Relaxed structures from a DFT study of Zn on Ga's site at the Ga core of the 90° Shockley partial in GaP (F-43m)

They can include metastable forms and reference structures, such as a clean host or a free molecule. Learned potentials proposed many of the starting structures, and made any amorphous part.

Carriers that the clean core traps (288 Ga and 288 P atoms, charge +2), relaxed in r2SCAN:
576
Lattice="18.8726 -18.9398 0.0166 21.1277 18.9398 -0.0294 0 0 15.4207" pbc="T T T"
P 19.644 -16.176 0.015
Ga 21.844 -15.373 0.02
P 15.071 -13.016 0.013
P 21.746 -13.013 0.011
Ga 17.303 -12.225 0.013
P 10.557 -9.864 0.023
P 17.276 -9.859 0.007
Ga 19.506 -9.074 0.005
P 19.545 -6.709 0.001
Ga 28.375 -5.96 0.017
Ga 8.278 -5.875 0.018
P 28.44 -3.594 0.012
P 8.205 -3.501 0.02
Ga 3.662 -2.756 0.019
Ga 1.057 0.4 0.021
P 34.08 2.712 0.004
P 7.329 2.793 -0.005
Ga 22.581 3.567 -0.013
Ga 36.306 3.561 -0.01
P 16.055 5.945 -0.006
P 22.684 5.926 -0.006
P 29.43 5.862 0.033
Ga 18.276 6.717 -0.009
Ga 24.927 6.708 0
Ga 31.677 6.681 0.001
P 11.67 9.053 -0.012
P 18.291 9.068 -0.002
P 24.96 9.075 -0.002
Ga 13.878 9.816 0.022
Ga 20.505 9.866 -0.008
Ga 27.197 9.868 0.011
P 20.466 12.226 -0.01
P 27.176 12.242 -0.003
Ga 16.05 12.945 -0.009
Ga 22.682 13.019 -0.011
P 22.574 15.38 -0.019
Ga 18.126 16.148 -0.02
P 3.314 -0.4 0.08
Ga 7.667 0.431 0.076
Ga 29.416 3.473 0.087
P 13.852 12.16 0.066
Ga 30.661 -2.894 0.222
P 31.264 -0.601 0.748
P 33.33 -0.602 1.641
Ga 10.617 0.638 1.742
P 11.757 -3.464 1.82
Ga 23.413 0.408 1.85
P 16.324 -16.172 1.937
Ga 18.54 -15.371 1.943
P 18.427 -13.014 1.938
P 25.035 -12.972 1.92
Ga 13.913 -12.26 1.942
Ga 20.642 -12.224 1.938
P 13.909 -9.872 1.936
P 20.612 -9.864 1.931
P 27.214 -9.847 1.916
Ga 16.154 -9.079 1.937
Ga 22.824 -9.068 1.93
Ga 29.437 -9.134 1.926
P 29.432 -6.803 1.932
P 16.197 -6.704 1.937
P 22.857 -6.71 1.925
P 9.444 -6.644 1.944
Ga 11.703 -5.858 1.886
Ga 18.445 -5.923 1.929
Ga 25.072 -5.934 1.923
P 18.572 -3.554 1.929
P 25.168 -3.573 1.916
Ga 33.752 -2.924 1.931
Ga 14.086 -2.763 1.887
Ga 20.823 -2.752 1.917
Ga 27.382 -2.822 1.933
P 27.709 -0.463 1.863
P 14.508 -0.403 1.94
P 21.145 -0.398 1.897
Ga 16.794 0.41 1.914
Ga 37.756 0.41 1.895
P 4.073 2.767 1.93
P 17.019 2.764 1.914
P 23.696 2.76 1.904
P 10.483 2.927 1.88
Ga 32.838 3.43 1.932
Ga 25.979 3.524 1.914
Ga 6.231 3.626 1.909
Ga 12.706 3.645 1.945
Ga 19.255 3.56 1.913
P 32.792 5.834 1.921
P 19.354 5.918 1.92
P 26.053 5.896 1.922
P 12.747 5.973 1.918
Ga 14.969 6.71 1.931
Ga 21.58 6.718 1.92
Ga 8.353 6.761 1.881
P 14.978 9.051 1.945
P 21.613 9.08 1.922
P 28.332 9.061 1.939
Ga 17.185 9.84 1.928
Ga 23.841 9.874 1.924
P 17.148 12.193 1.928
P 23.816 12.241 1.919
Ga 19.347 12.999 1.918
Ga 26.045 13.045 1.926
P 19.236 15.359 1.907
Ga 21.429 16.167 1.906
P 21.112 18.528 1.909
Ga 9.437 -9.043 1.954
Ga 31.628 -6.055 2.037
P 4.835 -3.525 1.954
Ga 7.066 -2.685 1.981
Ga 4.461 0.415 1.986
Ga 28.31 6.67 1.965
P 6.774 -0.32 2.108
P 30.49 2.654 2.065
P 31.588 -3.718 2.17
Ga 29.861 0.365 2.375
P 11.31 -0.401 3.691
Ga 26.603 0.385 3.741
Ga 34.302 0.385 3.716
Ga 26.11 -9.103 3.849
P 12.813 -6.647 3.843
Ga 21.773 -5.919 3.85
P 28.331 -3.768 3.847
P 21.894 -3.557 3.842
Ga 17.466 -2.751 3.848
Ga 24.12 -2.766 3.839
Ga 10.712 -2.723 3.803
P 24.394 -0.409 3.811
P 36.6 -0.416 3.762
Ga 1.077 0.404 3.843
Ga 20.063 0.407 3.836
P 34.051 2.734 3.838
P 13.745 2.781 3.84
P 20.337 2.76 3.837
Ga 36.3 3.548 3.827
Ga 22.587 3.559 3.832
P 22.691 5.924 3.842
P 9.451 6.042 3.815
Ga 18.26 6.7 3.849
Ga 24.935 6.712 3.846
P 24.973 9.086 3.847
Ga 20.497 9.857 3.849
P 20.459 12.217 3.846
Ga 22.673 13.011 3.844
P 22.557 15.371 3.835
Ga 18.126 16.168 3.826
P 19.648 -16.177 3.868
Ga 21.849 -15.374 3.877
P 15.068 -13.028 3.864
P 21.742 -13.019 3.866
Ga 17.301 -12.234 3.864
Ga 23.94 -12.221 3.864
P 10.557 -9.873 3.876
P 17.278 -9.868 3.86
P 23.905 -9.872 3.857
Ga 19.507 -9.08 3.858
Ga 12.793 -9.043 3.859
P 26.116 -6.766 3.851
P 19.548 -6.716 3.852
Ga 28.337 -6.087 3.859
Ga 15.077 -5.887 3.858
Ga 8.329 -5.798 3.881
P 34.842 -3.622 3.875
P 15.17 -3.506 3.86
P 8.338 -3.378 3.887
Ga 3.637 -2.764 3.87
P 3.312 -0.404 3.867
P 17.781 -0.395 3.874
Ga 13.51 0.437 3.902
P 27.074 2.714 3.867
P 7.261 2.897 3.864
Ga 15.964 3.561 3.852
Ga 9.425 3.727 3.858
P 16.042 5.912 3.856
P 29.425 5.855 3.918
Ga 31.678 6.669 3.857
Ga 11.668 6.752 3.851
P 11.666 9.082 3.851
P 18.285 9.054 3.851
Ga 13.886 9.807 3.882
Ga 27.215 9.893 3.86
P 13.87 12.14 3.922
P 27.214 12.283 3.851
Ga 16.051 12.961 3.862
Ga 29.402 3.466 3.984
Ga 30.447 -2.922 4.1
Ga 7.717 0.598 4.133
P 29.88 -0.614 4.643
Ga 9.913 0.599 5.269
P 27.804 -0.605 5.507
P 33.425 -0.467 5.692
Ga 23.378 0.419 5.749
Ga 37.733 0.399 5.702
P 10.514 2.843 5.71
P 21.125 18.539 5.738
P 16.301 -16.18 5.787
Ga 18.526 -15.383 5.794
P 18.418 -13.022 5.794
P 25.031 -12.973 5.806
Ga 13.947 -12.222 5.793
Ga 20.635 -12.232 5.794
P 20.604 -9.871 5.788
P 13.926 -9.848 5.783
P 27.214 -9.842 5.782
Ga 16.166 -9.067 5.783
Ga 22.816 -9.076 5.783
Ga 29.433 -9.114 5.799
Ga 9.438 -9.044 5.804
P 29.431 -6.779 5.806
P 16.206 -6.697 5.773
P 22.845 -6.721 5.78
P 9.446 -6.646 5.804
Ga 25.06 -5.958 5.779
Ga 18.451 -5.918 5.775
Ga 11.703 -5.843 5.791
P 4.798 -3.559 5.792
P 18.577 -3.554 5.764
P 25.134 -3.606 5.775
P 11.756 -3.446 5.799
Ga 27.344 -2.913 5.757
Ga 20.825 -2.753 5.767
Ga 33.735 -2.832 5.788
Ga 7.01 -2.706 5.802
Ga 14.076 -2.693 5.814
P 21.138 -0.399 5.758
Ga 4.286 0.401 5.833
Ga 16.68 0.407 5.817
P 4.053 2.767 5.796
P 17.024 2.756 5.775
P 23.676 2.768 5.768
Ga 32.921 3.538 5.805
Ga 6.22 3.622 5.813
Ga 12.712 3.604 5.774
Ga 19.255 3.552 5.767
Ga 25.945 3.55 5.768
P 12.75 5.947 5.764
P 19.356 5.913 5.774
P 26.041 5.915 5.781
P 32.842 5.905 5.783
Ga 14.964 6.705 5.789
Ga 21.581 6.709 5.771
Ga 28.295 6.694 5.819
Ga 8.353 6.762 5.761
P 14.98 9.048 5.805
P 21.611 9.071 5.774
P 28.327 9.076 5.794
Ga 17.188 9.833 5.78
Ga 23.838 9.859 5.775
P 17.157 12.183 5.779
P 23.803 12.224 5.771
Ga 19.349 13.008 5.771
Ga 26.028 13.021 5.774
P 19.236 15.37 5.758
Ga 21.432 16.176 5.761
Ga 31.637 -6.043 5.862
P 31.607 -3.703 5.947
P 6.477 -0.386 5.876
P 14.383 -0.335 5.921
P 30.685 2.7 5.925
Ga 31.287 0.406 6.23
P 9.767 -0.383 7.428
Ga 10.395 -2.682 7.634
P 24.544 -0.405 7.616
Ga 26.853 0.389 7.574
Ga 34.54 0.371 7.573
P 19.635 -16.178 7.727
Ga 21.834 -15.375 7.733
P 15.072 -13.017 7.724
P 21.743 -13.013 7.724
Ga 17.304 -12.226 7.723
Ga 23.934 -12.184 7.72
P 10.558 -9.864 7.734
P 17.276 -9.86 7.715
P 23.917 -9.835 7.714
Ga 12.801 -9.062 7.714
Ga 19.506 -9.073 7.714
Ga 26.129 -9.058 7.707
P 12.842 -6.681 7.695
P 19.545 -6.708 7.707
P 26.156 -6.707 7.71
Ga 28.375 -5.96 7.727
Ga 8.261 -5.888 7.732
Ga 15.1 -5.911 7.704
Ga 21.773 -5.914 7.706
P 28.44 -3.593 7.722
P 34.836 -3.646 7.702
P 8.172 -3.525 7.733
P 15.228 -3.546 7.692
P 21.897 -3.548 7.698
Ga 3.654 -2.757 7.732
Ga 17.499 -2.761 7.697
Ga 24.128 -2.752 7.695
P 17.841 -0.411 7.683
P 36.748 -0.422 7.664
Ga 1.051 0.399 7.733
Ga 20.072 0.408 7.676
P 27.11 2.735 7.671
P 34.08 2.711 7.715
P 7.325 2.779 7.708
P 20.339 2.761 7.695
P 13.817 2.889 7.7
Ga 9.477 3.646 7.651
Ga 16.009 3.617 7.702
Ga 22.581 3.566 7.696
Ga 36.307 3.56 7.702
P 22.683 5.924 7.703
P 29.43 5.862 7.743
P 9.456 5.982 7.669
P 16.076 5.955 7.71
Ga 11.666 6.727 7.69
Ga 18.283 6.728 7.703
Ga 24.925 6.704 7.71
Ga 31.677 6.682 7.712
P 11.667 9.059 7.698
P 18.298 9.077 7.709
P 24.955 9.07 7.708
Ga 13.878 9.819 7.734
Ga 20.508 9.87 7.702
Ga 27.191 9.86 7.722
P 20.466 12.229 7.7
P 27.163 12.23 7.708
Ga 16.051 12.947 7.702
Ga 22.68 13.019 7.7
P 22.568 15.379 7.692
Ga 18.128 16.15 7.69
P 3.301 -0.402 7.792
Ga 7.568 0.397 7.79
Ga 29.416 3.473 7.797
P 13.853 12.163 7.776
Ga 30.662 -2.893 7.932
Ga 13.38 0.593 7.92
P 31.265 -0.601 8.459
Ga 11.163 0.599 9.012
P 33.331 -0.601 9.352
P 11.773 -3.432 9.506
P 10.553 2.841 9.547
P 16.323 -16.173 9.65
P 18.426 -13.014 9.65
P 25.036 -12.979 9.631
Ga 20.641 -12.223 9.649
P 13.909 -9.872 9.646
P 20.61 -9.863 9.642
P 27.213 -9.848 9.626
Ga 16.155 -9.08 9.644
Ga 22.822 -9.065 9.642
Ga 29.435 -9.131 9.636
P 29.431 -6.8 9.643
P 16.2 -6.706 9.639
P 22.855 -6.707 9.635
Ga 18.446 -5.923 9.636
Ga 25.07 -5.93 9.634
Ga 11.709 -5.826 9.589
P 18.577 -3.556 9.631
P 25.165 -3.569 9.626
Ga 33.753 -2.923 9.642
Ga 20.826 -2.75 9.623
Ga 27.381 -2.821 9.642
Ga 14.122 -2.709 9.597
P 27.705 -0.461 9.571
P 14.654 -0.392 9.633
P 21.161 -0.397 9.592
Ga 16.848 0.402 9.628
Ga 23.422 0.41 9.553
Ga 37.761 0.41 9.611
P 4.065 2.763 9.641
P 17.05 2.762 9.622
P 23.699 2.762 9.613
Ga 32.838 3.43 9.643
Ga 25.981 3.525 9.625
Ga 6.228 3.615 9.609
Ga 19.266 3.563 9.626
Ga 12.711 3.688 9.593
P 32.792 5.834 9.631
P 19.364 5.921 9.63
P 26.055 5.898 9.632
P 12.765 6.008 9.63
Ga 14.982 6.728 9.635
Ga 21.585 6.72 9.631
Ga 8.355 6.758 9.586
P 21.615 9.082 9.632
P 28.335 9.064 9.649
Ga 17.192 9.85 9.638
Ga 23.842 9.873 9.635
P 17.152 12.201 9.639
P 23.812 12.239 9.631
Ga 19.35 13.004 9.63
Ga 26.04 13.041 9.637
P 19.238 15.362 9.619
Ga 21.431 16.169 9.62
P 21.12 18.53 9.631
Ga 18.539 -15.372 9.656
Ga 13.912 -12.26 9.652
Ga 9.44 -9.036 9.664
P 9.451 -6.637 9.651
Ga 31.628 -6.054 9.747
P 4.825 -3.533 9.665
Ga 7.054 -2.693 9.698
Ga 4.44 0.409 9.708
Ga 28.311 6.672 9.675
P 14.987 9.065 9.655
P 6.728 -0.337 9.836
P 30.489 2.654 9.776
P 31.588 -3.717 9.881
Ga 29.859 0.365 10.084
P 11.337 -0.348 11.24
Ga 34.301 0.385 11.427
P 12.815 -6.64 11.545
Ga 10.751 -2.649 11.482
P 24.392 -0.405 11.523
P 36.599 -0.416 11.475
Ga 13.544 0.412 11.509
Ga 20.122 0.408 11.549
Ga 26.602 0.386 11.452
P 34.05 2.734 11.549
P 13.754 2.776 11.502
Ga 36.299 3.549 11.539
Ga 15.964 3.56 11.536
Ga 22.597 3.564 11.546
Ga 9.459 3.687 11.47
P 9.46 6.016 11.505
Ga 11.665 6.76 11.547
P 22.56 15.372 11.549
Ga 18.127 16.169 11.537
P 19.65 -16.177 11.583
Ga 21.851 -15.376 11.587
P 15.067 -13.027 11.575
P 21.743 -13.02 11.577
Ga 17.3 -12.233 11.575
Ga 23.941 -12.222 11.569
P 10.558 -9.871 11.585
P 17.277 -9.868 11.57
P 23.905 -9.872 11.567
Ga 19.506 -9.078 11.568
Ga 26.11 -9.103 11.558
Ga 12.792 -9.037 11.566
P 26.115 -6.766 11.562
P 19.547 -6.714 11.562
Ga 28.336 -6.087 11.57
Ga 15.085 -5.898 11.562
Ga 21.771 -5.916 11.561
Ga 8.339 -5.783 11.584
P 28.329 -3.767 11.557
P 21.893 -3.554 11.553
P 34.842 -3.621 11.586
P 15.191 -3.526 11.555
P 8.364 -3.364 11.588
Ga 3.642 -2.765 11.584
Ga 17.485 -2.757 11.557
Ga 24.119 -2.763 11.551
P 3.326 -0.403 11.607
P 17.877 -0.409 11.564
Ga 1.086 0.404 11.57
P 27.074 2.716 11.578
P 20.352 2.765 11.55
P 7.279 2.886 11.557
P 16.05 5.914 11.559
P 22.697 5.928 11.554
P 29.425 5.857 11.629
Ga 18.265 6.703 11.554
Ga 24.94 6.716 11.558
Ga 31.678 6.671 11.567
P 11.664 9.089 11.563
P 18.288 9.057 11.561
P 24.978 9.09 11.558
Ga 13.886 9.81 11.589
Ga 20.5 9.859 11.56
Ga 27.219 9.899 11.569
P 13.87 12.143 11.633
P 20.461 12.219 11.557
P 27.222 12.289 11.559
Ga 16.051 12.963 11.573
Ga 22.675 13.012 11.556
Ga 29.401 3.468 11.694
Ga 30.445 -2.922 11.81
Ga 7.72 0.583 11.824
P 29.878 -0.614 12.353
Ga 9.971 0.642 12.84
P 27.802 -0.605 13.219
P 33.422 -0.468 13.401
Ga 37.731 0.4 13.415
P 10.508 2.868 13.389
Ga 12.697 3.612 13.392
Ga 8.361 6.751 13.447
P 16.303 -16.179 13.499
Ga 18.527 -15.381 13.506
P 18.418 -13.021 13.505
P 25.037 -12.973 13.51
Ga 13.946 -12.221 13.503
Ga 20.635 -12.231 13.504
P 20.604 -9.87 13.498
P 27.217 -9.85 13.486
P 13.925 -9.846 13.491
Ga 16.167 -9.069 13.495
Ga 22.816 -9.076 13.492
Ga 29.433 -9.114 13.51
Ga 9.44 -9.04 13.513
P 29.43 -6.779 13.518
P 16.207 -6.702 13.485
P 22.844 -6.72 13.49
P 9.452 -6.64 13.51
Ga 25.06 -5.958 13.49
Ga 18.452 -5.922 13.489
Ga 11.706 -5.836 13.491
P 4.816 -3.552 13.503
P 18.583 -3.558 13.481
P 25.133 -3.606 13.486
P 11.761 -3.434 13.492
Ga 27.343 -2.913 13.468
Ga 14.092 -2.762 13.508
Ga 20.832 -2.753 13.483
Ga 33.734 -2.833 13.498
Ga 7.038 -2.714 13.501
P 14.513 -0.405 13.478
P 21.155 -0.4 13.488
Ga 16.805 0.41 13.475
Ga 23.389 0.42 13.472
P 4.069 2.77 13.504
P 17.025 2.764 13.474
P 23.681 2.771 13.483
Ga 32.921 3.539 13.515
Ga 6.237 3.624 13.498
Ga 19.263 3.558 13.476
Ga 25.948 3.553 13.481
P 19.358 5.917 13.483
P 26.044 5.918 13.493
P 32.842 5.906 13.493
P 12.752 5.951 13.463
Ga 14.965 6.707 13.482
Ga 21.585 6.713 13.481
Ga 28.298 6.697 13.531
P 14.98 9.049 13.513
P 21.613 9.074 13.485
P 28.33 9.081 13.504
Ga 17.189 9.833 13.488
Ga 23.841 9.864 13.486
P 17.157 12.182 13.49
P 23.809 12.228 13.482
Ga 19.349 13.007 13.482
Ga 26.037 13.026 13.482
P 19.237 15.37 13.469
Ga 21.432 16.175 13.474
P 21.123 18.539 13.453
Ga 31.637 -6.043 13.573
P 6.549 -0.387 13.615
Ga 4.332 0.408 13.564
P 30.685 2.701 13.636
P 31.605 -3.703 13.657
Ga 31.285 0.406 13.94
P 10.028 -0.323 15.16
P 24.547 -0.406 15.336
Ga 26.855 0.389 15.289
Ga 34.536 0.371 15.282
Ga 9.464 3.671 15.321
Ga 23.938 -12.184 15.425
P 23.919 -9.836 15.421
Ga 12.8 -9.064 15.423
Ga 26.132 -9.063 15.412
P 12.838 -6.681 15.402
P 26.158 -6.712 15.419
Ga 15.1 -5.925 15.418
Ga 21.773 -5.916 15.419
P 15.229 -3.556 15.411
P 34.834 -3.648 15.412
P 21.898 -3.55 15.414
Ga 17.503 -2.768 15.411
Ga 24.129 -2.753 15.409
Ga 10.444 -2.682 15.362
P 17.831 -0.413 15.409
P 36.742 -0.424 15.372
Ga 20.074 0.407 15.401
Ga 13.889 0.634 15.411
P 27.111 2.735 15.383
P 20.334 2.761 15.408
P 13.743 2.909 15.388
Ga 16.005 3.608 15.402
P 9.456 5.996 15.376
Ga 11.669 6.721 15.393
